Relaxed surfaces of MgCO3 (Cmcm)

Miller indices refer to the conventional cell with roughly a = 3.1 Å, b = 8.2 Å, c = 7.3 Å. A slab's termination, or an adsorbate's site, needn't be the most stable one. Unless it was free, the lattice is the bulk crystal's, which may come from another functional.

A (100) slab (14 C, 14 Mg and 42 O atoms), relaxed in r2SCAN+rVV10:
70
Lattice="7.3537 0 0 0 8.1945 0 0 0 23.7518" pbc="T T F"
O 5.889 0.74 6.778
O 2.213 7.445 6.778
C 5.717 2.039 7.047
C 2.04 6.146 7.047
O 6.668 2.841 7.118
O 2.991 5.344 7.118
O 4.477 2.365 7.252
O 0.8 5.82 7.252
Mg 3.893 0.323 7.371
Mg 0.216 7.863 7.371
O 1.786 3.021 8.547
Mg 3.676 4.01 8.518
Mg 0 4.175 8.518
O 5.463 5.164 8.547
O 0.675 1.084 8.726
C 1.77 1.762 8.726
C 5.447 6.423 8.726
O 4.352 7.102 8.726
O 2.87 1.123 8.898
O 6.547 7.063 8.898
C 5.5 2.369 10.247
O 4.396 3.033 10.241
O 6.619 3.002 10.233
O 0.719 5.152 10.241
O 2.942 5.184 10.233
C 1.823 5.816 10.247
Mg 7.302 0.033 10.347
O 5.477 1.087 10.268
O 1.8 7.098 10.268
Mg 3.625 8.152 10.347
O 0.735 1.123 11.844
O 4.412 7.062 11.844
O 2.956 1.123 11.886
C 1.845 1.775 11.865
O 1.845 3.043 11.865
Mg 0.007 4.093 11.865
Mg 3.684 4.093 11.865
O 5.522 5.142 11.865
C 5.522 6.41 11.865
O 6.633 7.062 11.886
Mg 3.742 0.033 13.383
Mg 0.065 8.152 13.383
O 5.568 1.087 13.462
C 5.544 2.369 13.483
O 4.425 3.002 13.497
O 6.648 3.033 13.489
O 0.748 5.184 13.497
O 2.971 5.152 13.489
C 1.867 5.816 13.483
O 1.891 7.098 13.462
O 0.82 1.123 14.832
O 4.497 7.063 14.832
O 3.015 1.084 15.004
C 1.921 1.762 15.004
C 5.598 6.423 15.004
O 6.692 7.102 15.004
O 1.904 3.021 15.183
Mg 0.014 4.01 15.212
Mg 3.691 4.175 15.212
O 5.581 5.164 15.183
Mg 7.151 0.323 16.359
Mg 3.475 7.863 16.359
O 6.567 2.365 16.478
O 2.891 5.82 16.478
O 4.377 2.841 16.612
O 0.7 5.344 16.612
C 5.327 2.039 16.683
C 1.65 6.146 16.683
O 5.155 0.74 16.952
O 1.478 7.445 16.952

A (110) slab (8 C, 8 Mg and 24 O atoms), relaxed in r2SCAN+rVV10:
40
Lattice="4.3885 0 0 0 7.3537 0 0 0 25.2642" pbc="T T F"
O 0.511 4.391 7.22
O 0.511 6.639 7.22
C 1.089 5.515 7.378
O 2.351 5.515 7.736
Mg 3.331 3.781 8.246
Mg 3.331 7.249 8.246
O 4.282 1.838 8.475
C 1.078 1.838 8.974
O 1.682 0.73 9.241
O 1.682 2.947 9.241
O 3.752 4.404 10.135
O 3.752 6.627 10.135
C 4.365 5.515 10.356
O 1.173 5.515 10.782
Mg 2.133 0.012 11.152
Mg 2.133 3.665 11.152
O 3.133 1.838 11.531
C 4.32 1.838 11.995
O 0.539 0.727 12.232
O 0.539 2.949 12.232
O 2.607 4.404 13.032
O 2.607 6.626 13.032
C 3.214 5.515 13.269
O 0.013 5.515 13.733
Mg 1.013 3.688 14.112
Mg 1.013 7.342 14.112
O 1.973 1.838 14.482
C 3.17 1.838 14.908
O 3.783 0.727 15.129
O 3.783 2.95 15.129
O 1.464 4.407 16.023
O 1.464 6.623 16.023
C 2.068 5.515 16.29
O 3.252 5.515 16.789
Mg 4.203 0.104 17.019
Mg 4.203 3.572 17.019
O 0.795 1.838 17.528
C 2.057 1.838 17.886
O 2.635 0.714 18.044
O 2.635 2.962 18.044

A (111) slab (16 C, 16 Mg and 48 O atoms), relaxed in r2SCAN+rVV10:
80
Lattice="7.9976 0 0 -1.2359 8.6895 0 0 0 25.2246" pbc="T T F"
O 3.846 3.762 7.422
O 3.243 7.555 7.651
O 0.614 7.881 7.932
O 4.714 1.794 8.027
C 4.664 3.096 8.089
O 1.093 3.678 8.22
Mg 3.373 0.409 8.297
C 4.234 7.346 8.406
O -0.117 1.808 8.477
Mg 2.742 4.94 8.53
C 1.002 2.49 8.558
C 0.436 6.793 8.625
O -0.781 6.44 8.749
O 5.021 8.332 8.729
Mg -1.09 8.543 8.714
O 5.514 3.597 8.933
O 4.43 6.172 8.888
O 2.024 1.812 9.04
O 1.388 6.219 9.238
Mg 6.109 1.658 9.509
Mg 6.029 5.301 9.891
O 3.473 0.019 10.305
O 2.788 4.38 10.522
O 0.658 0.017 10.678
O -0.198 4.566 10.926
C 3.216 8.301 11.049
Mg 2.182 1.465 11.092
C 3.825 3.913 11.136
O 5.446 0.401 11.222
O 6.813 2.591 11.159
C -0.168 3.359 11.326
Mg 1.503 5.804 11.298
O 6.167 6.968 11.258
O 3.886 2.676 11.432
O 4.788 4.708 11.432
C -0.749 7.635 11.371
O 3.166 7.148 11.593
O 0.873 2.876 11.916
O 0.205 7.212 12.121
Mg 5.594 1.857 12.6
Mg 4.84 6.334 12.625
O 2.231 0.98 13.103
O 1.563 5.316 13.308
O 7.267 1.044 13.632
O 5.645 3.484 13.793
O 6.548 5.516 13.793
C 3.185 0.556 13.854
Mg 0.933 2.387 13.927
C 2.604 4.832 13.899
O 4.266 1.223 13.967
O 4.987 7.791 14.002
C 6.608 4.278 14.089
O 3.62 5.601 14.066
Mg 0.254 6.726 14.132
C 5.982 8.58 14.176
O 2.634 3.626 14.299
O 1.778 8.174 14.547
O -0.352 3.811 14.703
O -1.037 8.172 14.92
Mg 4.404 2.89 15.333
Mg 4.324 6.533 15.716
O 1.048 1.973 15.987
O 0.412 6.379 16.184
O 6.004 2.019 16.337
O 4.919 4.595 16.291
O 3.217 1.752 16.475
Mg 2.29 8.338 16.51
O 4.177 8.549 16.495
C 2 1.399 16.599
Mg -0.306 3.251 16.694
C 1.434 5.702 16.666
O 2.553 6.384 16.748
C 6.199 0.846 16.819
Mg -0.937 7.782 16.928
O 1.343 4.513 17.004
C 5.769 5.096 17.136
O 5.72 6.397 17.198
O 1.822 0.311 17.293
O 7.191 0.637 17.573
O 6.588 4.43 17.802

A (112) slab (10 C, 10 Mg and 30 O atoms), relaxed in r2SCAN+rVV10:
50
Lattice="4.3885 0 0 -2.1361 9.4096 0 0 0 25.5063" pbc="T T F"
O 0.986 1.347 7.229
O 0.26 9.054 7.363
C 2.05 0.842 7.666
O 1.524 4.044 7.719
Mg -0.018 2.809 8.143
Mg 1.13 7.73 8.429
O 2.824 1.534 8.494
C 2.123 4.81 8.509
O 3.333 4.577 8.888
O 1.508 5.877 8.987
O -0.565 7.465 9.505
O 2.121 8.853 9.71
C -1.088 8.519 10.035
O 0.487 2.279 10.07
Mg 3.234 1.112 10.441
Mg -0.056 5.691 10.385
C 1.081 3.011 10.943
O -0.426 9.221 10.869
O 2.267 2.736 11.316
O 0.46 4.023 11.443
O 2.761 5.625 11.712
O 0.977 6.941 11.857
C 2.158 6.643 12.229
O 3.758 0.481 12.388
Mg 3.262 3.916 12.753
Mg 0 8.62 12.753
O -1.622 7.351 13.118
C -0.022 1.188 13.278
O 1.159 0.891 13.65
O 3.764 2.207 13.794
O 1.676 3.808 14.063
O -0.131 5.095 14.19
C 1.055 4.82 14.563
O 0.426 8.019 14.637
Mg 2.192 2.14 15.121
Mg -1.098 6.719 15.065
O 1.649 5.552 15.436
C 1.088 8.722 15.471
O 2.268 8.388 15.797
O 2.701 0.366 16.001
O 0.628 1.954 16.519
O 3.192 3.254 16.618
C 0.013 3.021 16.997
O -0.688 6.298 17.012
Mg 1.006 0.102 17.077
Mg 2.155 5.022 17.363
O 0.613 3.788 17.787
C 0.086 6.989 17.841
O -0.26 8.187 18.144
O 1.15 6.485 18.277

A (100) slab (22 C, 22 Mg and 66 O atoms), relaxed in r2SCAN+rVV10 with the first 30 atoms held:
110
Lattice="7.3537 0 0 0 8.1945 0 0 0 30.0397" pbc="T T F"
Mg 0 0 13.448
Mg 3.677 0 13.448
O 5.515 1.059 13.448
C 5.515 2.332 13.448
O 4.403 2.985 13.448
O 6.627 2.985 13.448
O 0.726 5.21 13.448
O 2.95 5.21 13.448
C 1.838 5.863 13.448
O 1.838 7.136 13.448
O 0.726 1.113 15.02
O 2.95 1.113 15.02
C 1.838 1.765 15.02
O 1.838 3.038 15.02
Mg 0 4.097 15.02
Mg 3.677 4.097 15.02
O 5.515 5.156 15.02
C 5.515 6.429 15.02
O 4.403 7.082 15.02
O 6.627 7.082 15.02
Mg 0 0 16.592
Mg 3.677 0 16.592
O 5.515 1.059 16.592
C 5.515 2.332 16.592
O 4.403 2.985 16.592
O 6.627 2.985 16.592
O 0.726 5.21 16.592
O 2.95 5.21 16.592
C 1.838 5.863 16.592
O 1.838 7.136 16.592
O 5.884 0.737 6.79
O 2.207 7.458 6.79
C 5.713 2.038 7.047
C 2.036 6.157 7.047
O 6.664 2.839 7.108
O 2.987 5.355 7.108
O 4.473 2.366 7.252
O 0.796 5.828 7.252
Mg 3.889 0.325 7.39
Mg 0.212 7.869 7.39
O 1.787 3.021 8.536
Mg 3.675 4.017 8.499
Mg 7.352 4.178 8.499
O 5.464 5.174 8.536
O 0.673 1.088 8.749
C 1.769 1.764 8.737
C 5.446 6.43 8.737
O 4.35 7.107 8.749
O 2.869 1.125 8.917
O 6.546 7.069 8.917
C 5.495 2.371 10.238
O 4.392 3.035 10.22
O 6.615 3.003 10.209
O 0.715 5.159 10.22
O 2.938 5.191 10.209
C 1.818 5.824 10.238
O 5.473 1.091 10.287
O 1.796 7.104 10.287
Mg 7.303 0.035 10.379
Mg 3.626 8.16 10.379
O 1.838 3.048 11.838
Mg 3.671 4.106 11.822
Mg 7.348 4.089 11.822
O 5.514 5.147 11.838
O 0.721 1.131 11.89
O 2.943 1.123 11.91
C 1.836 1.778 11.881
C 5.513 6.416 11.881
O 4.397 7.063 11.89
O 6.619 7.072 11.91
O 0.734 1.123 18.129
O 2.956 1.131 18.15
O 4.411 7.072 18.129
O 6.633 7.063 18.15
C 1.841 1.778 18.159
O 1.839 3.048 18.202
Mg 0.006 4.106 18.218
Mg 3.683 4.089 18.218
O 5.516 5.147 18.202
C 5.518 6.416 18.159
Mg 3.728 0.035 19.661
Mg 0.051 8.16 19.661
O 5.557 1.091 19.753
C 5.535 2.371 19.802
O 4.416 3.003 19.83
O 6.638 3.035 19.82
O 0.739 5.191 19.83
O 2.962 5.159 19.82
C 1.858 5.824 19.802
O 1.88 7.104 19.753
O 0.808 1.125 21.122
O 4.485 7.069 21.122
O 3.004 1.088 21.291
C 1.908 1.764 21.303
C 5.584 6.43 21.303
O 6.681 7.107 21.291
O 1.89 3.021 21.504
Mg 0.002 4.017 21.54
Mg 3.679 4.178 21.54
O 5.567 5.174 21.504
Mg 7.142 0.325 22.649
Mg 3.465 7.869 22.649
O 6.557 2.366 22.788
O 2.881 5.828 22.788
O 4.366 2.839 22.932
O 0.689 5.355 22.932
C 5.318 2.038 22.993
C 1.641 6.157 22.993
O 5.146 0.737 23.25
O 1.469 7.458 23.25
